Relaxed crystal structures

Tl2CdGeTe4 (I-42m), relaxed in HSE06+D3:
{"group": "I-42m", "cell": {"a": 8.234, "c": 6.987}, "sites": [["Tl", "4c", 0, 0.5, 0], ["Cd", "2a", 0, 0, 0], ["Ge", "2b", 0, 0, 0.5], ["Te", "8i", 0.1779, 0.1779, 0.2746]]}

Ge3Te2Se (P-3m1), relaxed in HSE06+D3:
{"group": "P-3m1", "cell": {"a": 4.065, "c": 9.913}, "sites": [["Ge", "1a", 0, 0, 0], ["Ge", "2d", "1/3", "2/3", 0.3477], ["Te", "2d", "1/3", "2/3", 0.8259], ["Se", "1b", 0, 0, 0.5]]}

GeTe (Pnma), relaxed in HSE06+D3:
{"group": "Pnma", "cell": {"a": 11.472, "b": 4.116, "c": 4.596}, "sites": [["Ge", "4c", 0.123, 0.25, 0.0928], ["Te", "4c", 0.3577, 0.25, 0.991]]}

Ge5Te4Se (I4/mmm), relaxed in HSE06+D3:
{"group": "I4/mmm", "cell": {"a": 4.096, "c": 28.895}, "sites": [["Ge", "2a", 0, 0, 0], ["Ge", "4e", 0, 0, 0.2009], ["Ge", "4e", 0, 0, 0.4041], ["Te", "4e", 0, 0, 0.1001], ["Te", "4e", 0, 0, 0.3013], ["Se", "2b", 0, 0, 0.5]]}

GaGeTe (P-3m1), relaxed in HSE06+D3:
{"group": "P-3m1", "cell": {"a": 4.009, "c": 12.184}, "sites": [["Ga", "2d", "1/3", "2/3", 0.2311], ["Ge", "2d", "1/3", "2/3", 0.0327], ["Te", "2c", 0, 0, 0.3349]]}
